Relaxed point defects in NaNbO3 (Pbcm)

Each is one defect in a periodic cell, named by the atoms that it adds and removes. Nearby atoms may have rearranged, and its site needn't be the most stable one. Unless it was free, the lattice is the bulk crystal's, which may come from another functional.

F in place of one O atom (FNa32Nb32O95, charge +1), loosely relaxed in r2SCAN:
160
Lattice="0 11.1584 0 -11.005 5.5792 0 0 0 15.4544" pbc="T T T"
O -1.79 4.21 0.009
O -7.316 4.254 0.011
O -9.203 6.916 0.027
Na -6.917 6.924 0.003
O -3.719 6.962 0.013
O -7.3 9.797 0.001
O -1.793 9.805 0.008
O -9.212 12.549 0.009
O -3.716 12.549 0.008
O -0.307 2.522 1.607
O -5.268 5.302 1.646
O -5.793 8.099 1.629
O -0.274 8.098 1.624
O -10.759 10.906 1.645
O -5.253 10.891 1.641
O -5.76 13.634 1.591
O -10.724 16.457 1.665
Nb -6.691 4.082 1.877
Nb -1.363 4.371 1.939
Nb -4.172 7.141 1.939
Nb -9.741 7.165 1.916
Nb -1.274 9.825 1.918
Nb -6.835 9.899 1.934
Nb -9.621 12.686 1.94
Nb -3.997 12.599 1.958
O -3.035 3.042 2.245
O -8.538 8.598 2.221
O -3.034 8.628 2.232
O -8.534 14.228 2.219
F -7.958 5.83 2.295
O -2.509 5.838 2.261
O -8.01 11.403 2.251
O -2.474 11.4 2.263
O -6.488 4.027 3.842
O -10.034 6.807 3.841
O -4.579 12.402 3.847
Na -1.405 1.67 3.922
O -0.947 4.017 3.852
Na -4.081 4.476 3.893
O -4.574 6.825 3.856
Na -6.953 7.234 3.865
Na -1.437 7.246 3.901
O -6.465 9.598 3.859
O -0.955 9.593 3.859
Na -4.085 10.02 3.9
Na -9.581 10.053 3.875
O -10.063 12.416 3.855
Na -6.921 12.779 3.929
Na -9.561 15.622 3.869
O -3.014 3.011 5.471
O -8.018 5.795 5.487
O -2.521 5.788 5.476
O -8.523 8.597 5.475
O -3.016 8.588 5.481
O -8.027 11.37 5.485
O -2.525 11.369 5.467
O -8.52 14.177 5.482
Nb -6.853 4.32 5.795
Nb -1.344 4.321 5.785
Nb -9.662 7.116 5.793
Nb -4.17 7.115 5.794
Nb -6.854 9.897 5.798
Nb -1.349 9.901 5.793
Nb -9.67 12.7 5.796
Nb -4.164 12.695 5.785
O -0.274 2.509 6.063
O -5.26 5.309 6.077
O -5.775 8.096 6.087
O -0.273 8.098 6.086
O -10.766 10.9 6.085
O -5.268 10.898 6.084
O -5.777 13.674 6.066
O -10.769 16.478 6.081
Na -1.415 1.4 7.733
O -7.297 4.177 7.726
Na -4.088 4.197 7.727
O -1.79 4.173 7.722
O -9.22 6.982 7.722
Na -6.923 6.977 7.74
O -3.717 6.973 7.724
Na -1.421 6.967 7.731
Na -9.596 9.776 7.728
O -7.303 9.756 7.729
Na -4.096 9.772 7.727
O -1.801 9.765 7.725
O -9.214 12.563 7.727
Na -6.918 12.553 7.729
O -3.716 12.561 7.719
Na -9.594 15.357 7.727
O -0.247 0.26 9.361
O -5.244 3.061 9.361
O -5.75 5.838 9.365
O -0.246 5.839 9.36
O -10.744 8.64 9.367
O -5.245 8.638 9.365
O -5.748 11.417 9.359
O -10.749 14.221 9.363
Nb -6.848 4.042 9.664
Nb -1.345 4.043 9.662
Nb -9.67 6.839 9.67
Nb -4.167 6.838 9.666
Nb -6.849 9.62 9.667
Nb -1.347 9.622 9.661
Nb -9.669 12.418 9.662
Nb -4.167 12.418 9.657
O -2.496 2.568 9.974
O -8.494 5.369 9.97
O -2.99 5.367 9.97
O -7.999 8.144 9.978
O -2.498 8.147 9.974
O -8.497 10.947 9.973
O -2.994 10.95 9.972
O -8 13.726 9.98
Na -1.431 1.123 11.585
Na -4.059 3.921 11.585
O -6.441 4.337 11.599
O -0.937 4.341 11.597
Na -6.937 6.695 11.588
Na -1.44 6.696 11.589
O -10.067 7.138 11.598
O -4.561 7.138 11.595
Na -9.564 9.492 11.585
Na -4.064 9.493 11.587
O -6.448 9.92 11.595
O -0.943 9.923 11.594
Na -6.94 12.275 11.59
O -10.07 12.726 11.594
O -4.566 12.729 11.59
Na -9.567 15.078 11.581
O -2.492 2.569 13.231
O -8.493 5.365 13.198
O -2.987 5.367 13.217
O -8 8.138 13.229
O -2.496 8.149 13.232
O -8.492 10.95 13.214
O -2.985 10.955 13.212
O -7.999 13.728 13.234
Nb -1.332 4.049 13.515
Nb -6.844 4.051 13.513
Nb -9.658 6.836 13.52
Nb -4.162 6.838 13.517
Nb -6.844 9.616 13.517
Nb -1.338 9.63 13.509
Nb -9.666 12.424 13.508
Nb -4.167 12.422 13.501
O -0.234 0.252 13.82
O -5.255 3.05 13.843
O -5.741 5.831 13.821
O -0.234 5.833 13.829
O -10.745 8.627 13.847
O -5.247 8.63 13.829
O -5.733 11.402 13.809
O -10.753 14.213 13.836
Na -1.423 1.405 15.374
Na -4.057 4.203 15.421
Na -1.419 6.979 15.418
Na -9.588 9.84 15.423
Na -4.081 9.774 15.435
Na -6.911 12.462 15.416
Na -9.579 15.368 15.435
